Relaxed point defects in BiVO4 (I41/amd)

Each is one defect in a periodic cell, named by the atoms that it adds and removes. Nearby atoms may have rearranged, and its site needn't be the most stable one. Unless it was free, the lattice is the bulk crystal's, which may come from another functional.

One V vacancy (Bi12O48V11, net moment 1 μB), relaxed in r2SCANh:
71
Lattice="-7.285 7.285 0 10.9275 -10.9275 -9.6342 -18.2125 3.6425 3.2114" pbc="T T T"
V 7.229 -9.088 -8.792
Bi 3.562 -5.556 -8.819
O 3.579 -7.854 -8.278
O -0.05 -7.673 -7.892
O 7.217 -7.767 -7.72
O -0.008 -3.107 -7.713
Bi -0.059 -5.479 -7.211
V -3.648 -1.879 -7.202
O -2.345 -5.496 -6.685
O 2.296 -5.502 -6.702
O 4.927 -5.477 -6.655
O -4.968 -5.442 -6.713
O -12.282 -1.867 -6.117
O -9.654 -1.863 -6.123
O -4.938 -1.909 -6.122
O -2.295 -1.839 -6.114
V -3.663 -5.47 -5.609
V 3.594 -5.494 -5.592
Bi -7.329 -2.009 -5.567
Bi -0.21 -1.776 -5.539
O -7.372 -4.027 -5.228
O -14.516 0.458 -5.095
O -7.288 0.642 -5.092
O -0.099 -4.044 -5.015
O -3.634 -4.155 -4.529
O 3.553 -4.191 -4.498
O -10.958 0.493 -4.538
O -3.69 0.467 -4.515
V -7.351 1.889 -3.994
Bi -10.982 -1.828 -3.942
Bi -3.713 -1.85 -3.946
O -14.79 0.929 -3.807
O -8.625 -1.857 -3.463
O -5.981 -1.883 -3.459
O -1.305 -1.778 -3.536
O 1.33 -1.802 -3.392
O -13.777 1.488 -3.262
O -8.704 1.779 -2.905
O -6.055 1.848 -2.869
V -7.31 -1.886 -2.384
V -0.017 -1.841 -2.357
Bi -10.813 1.783 -2.406
Bi -3.607 1.791 -2.408
O -10.913 -0.483 -1.895
O -3.656 -0.52 -1.884
O -10.917 4.146 -1.87
O -18.31 4.172 -1.865
O -7.3 -0.564 -1.305
O -14.616 4.075 -1.316
O -7.343 4.085 -1.311
O -0.042 -0.594 -1.248
Bi -7.243 1.78 -0.817
V -18.256 5.498 -0.767
V -10.943 5.463 -0.778
Bi -14.596 1.806 -0.6
O -9.722 1.841 -0.381
O -12.37 1.844 -0.295
O -2.401 1.848 -0.272
O -5.036 1.811 -0.224
O -16.904 5.472 0.232
O -19.611 5.551 0.237
O -12.264 5.484 0.28
O -9.625 5.483 0.304
V -11.013 1.897 0.755
Bi -14.68 5.456 0.819
O -14.603 3.089 1.33
O -21.873 7.768 1.333
O -14.585 7.735 1.359
O -18.25 7.894 1.851
V -21.894 9.069 2.464
Bi -18.263 5.661 2.756
